Relaxed structures: Fm-3m Al(100) on Pnma SrHfO3(010)

4 cells of Al(100) on 1 of SrHfO3(010), with [01-1] along [001]; the film is strained by +2.7% and +2.4% in the plane and −2.5% along its normal. The learned potential PET-MAD placed the film on the substrate, for up to three pairs of terminations. DFT then relaxed up to 6 Å on each side of the interface, with the rest of the substrate held and the rest of the film rigid, and the same atoms of each slab alone.

The interface (Al24Hf10O30Sr10), relaxed in r2SCAN+rVV10:
74
Lattice="5.7614 0 0 0 5.779 0 0 0 44.8" pbc="T T F"
O 3.241 2.734 7.13
O 5.402 5.622 7.13
Sr 2.999 0.218 7.27
Sr 5.648 3.11 7.274
O 1.177 1.712 8.892
O 1.706 4.602 8.893
Hf 0.015 0.022 9.126
Hf 2.866 2.91 9.126
O 4.068 1.192 9.413
O 4.577 4.08 9.414
O 0.386 0.096 11.209
Sr 5.743 2.741 11.225
O 2.497 2.986 11.209
Sr 2.902 5.629 11.224
O 4.139 1.263 12.948
O 4.503 4.152 12.948
Hf 0 0 13.24
Hf 2.881 2.889 13.24
O 1.258 1.627 13.531
O 1.622 4.516 13.531
Sr 2.851 0.141 15.276
O 3.273 2.81 15.276
Sr 0.03 3.031 15.276
O 5.369 5.7 15.276
O 1.258 1.627 17.022
O 1.622 4.516 17.022
Hf 0 0 17.313
Hf 2.881 2.889 17.313
O 4.139 1.263 17.604
O 4.503 4.152 17.604
O 0.393 0.079 19.35
Sr 5.731 2.748 19.35
O 2.488 2.969 19.35
Sr 2.91 5.638 19.35
O 4.155 1.275 21.081
O 4.488 4.164 21.081
Hf 2.88 2.882 21.379
Hf 0.001 5.772 21.379
O 1.281 1.602 21.663
O 1.6 4.492 21.663
Sr 2.872 0.1 23.371
O 3.332 2.837 23.426
Sr 0.011 2.99 23.372
O 5.311 5.726 23.426
O 1.392 1.499 24.846
O 1.491 4.389 24.846
Hf 0.109 0.018 25.393
Hf 2.774 2.907 25.394
O 4.274 1.4 25.79
O 4.372 4.288 25.79
Al 4.298 1.405 27.658
Al 4.35 4.295 27.658
Al 1.421 1.404 27.952
Al 1.465 4.293 27.952
Al 2.883 2.847 29.841
Al 5.717 2.846 29.764
Al 0.006 5.736 29.842
Al 2.934 5.735 29.763
Al 1.448 1.403 31.877
Al 4.329 1.402 31.881
Al 1.443 4.293 31.877
Al 4.322 4.291 31.881
Al 0.005 2.845 33.885
Al 2.886 2.845 33.885
Al 0.005 5.734 33.885
Al 2.886 5.734 33.885
Al 1.445 1.399 35.856
Al 4.326 1.399 35.856
Al 1.445 4.289 35.856
Al 4.326 4.289 35.856
Al 0.003 2.842 37.844
Al 2.884 2.842 37.844
Al 0.003 5.731 37.844
Al 2.884 5.731 37.844

The strained slab of Fm-3m Al(100) alone (Al24), relaxed in r2SCAN+rVV10:
24
Lattice="5.7614 0 0 0 5.779 0 0 0 23.04" pbc="T T F"
Al 1.451 1.399 6.442
Al 4.332 1.399 6.442
Al 1.451 4.288 6.442
Al 4.332 4.288 6.442
Al 0.011 2.844 8.431
Al 2.892 2.844 8.431
Al 0.011 5.733 8.431
Al 2.892 5.733 8.431
Al 1.452 1.399 10.496
Al 4.332 1.399 10.496
Al 1.452 4.289 10.496
Al 4.332 4.289 10.496
Al 0.012 2.844 12.508
Al 2.893 2.844 12.508
Al 0.012 5.734 12.508
Al 2.893 5.734 12.508
Al 1.452 1.399 14.479
Al 4.332 1.399 14.479
Al 1.452 4.288 14.479
Al 4.332 4.288 14.479
Al 0.01 2.841 16.468
Al 2.89 2.841 16.468
Al 0.01 5.731 16.468
Al 2.89 5.731 16.468

The interface (Al24Hf10O30Sr10), relaxed in r2SCAN+rVV10:
74
Lattice="5.7614 0 0 0 5.779 0 0 0 44.8" pbc="T T F"
O 4.234 1.351 6.891
O 4.414 4.239 6.883
Hf 5.706 0.008 7.139
Hf 2.937 2.899 7.14
O 1.383 1.493 7.321
O 1.503 4.384 7.321
Sr 0.044 2.965 8.95
Sr 2.836 0.076 8.953
O 3.25 2.837 9.079
O 5.396 5.722 9.078
O 1.238 1.646 10.819
O 1.643 4.537 10.822
Hf 2.87 2.878 11.125
Hf 0.008 5.767 11.125
O 4.139 1.263 11.403
O 4.503 4.152 11.403
O 0.393 0.079 13.148
Sr 5.731 2.748 13.148
O 2.488 2.969 13.148
Sr 2.91 5.638 13.148
O 4.139 1.263 14.893
O 4.503 4.152 14.893
Hf 0 0 15.185
Hf 2.881 2.889 15.185
O 1.258 1.627 15.476
O 1.622 4.516 15.476
Sr 2.851 0.141 17.221
O 3.273 2.81 17.221
Sr 0.03 3.031 17.221
O 5.369 5.7 17.221
O 1.258 1.627 18.966
O 1.622 4.516 18.966
Hf 0 0 19.258
Hf 2.881 2.889 19.258
O 4.139 1.263 19.549
O 4.503 4.152 19.549
O 0.382 0.075 21.291
Sr 5.737 2.751 21.285
O 2.498 2.965 21.291
Sr 2.904 5.641 21.284
O 4.165 1.286 23.061
O 4.475 4.175 23.062
Hf 2.871 2.887 23.341
Hf 0.008 5.776 23.342
O 1.285 1.596 23.555
O 1.593 4.485 23.556
Sr 2.911 0.105 25.183
Sr 5.729 2.993 25.184
O 3.184 2.824 25.403
O 5.455 5.716 25.403
Al 3.008 2.869 27.319
Al 5.624 5.758 27.32
Al 0.116 2.755 28.209
Al 2.732 5.64 28.207
Al 4.301 1.299 29.948
Al 4.302 4.188 29.95
Al 1.415 1.292 30.076
Al 1.427 4.183 30.078
Al 2.874 2.74 32.026
Al 5.727 5.63 32.026
Al 5.722 2.74 32.073
Al 2.88 5.63 32.074
Al 1.42 1.297 34.076
Al 4.301 1.297 34.076
Al 1.42 4.187 34.076
Al 4.301 4.187 34.076
Al 2.86 2.742 36.047
Al 5.74 2.742 36.047
Al 2.86 5.631 36.047
Al 5.74 5.631 36.047
Al 1.418 1.294 38.036
Al 4.299 1.294 38.036
Al 1.418 4.184 38.036
Al 4.299 4.184 38.036
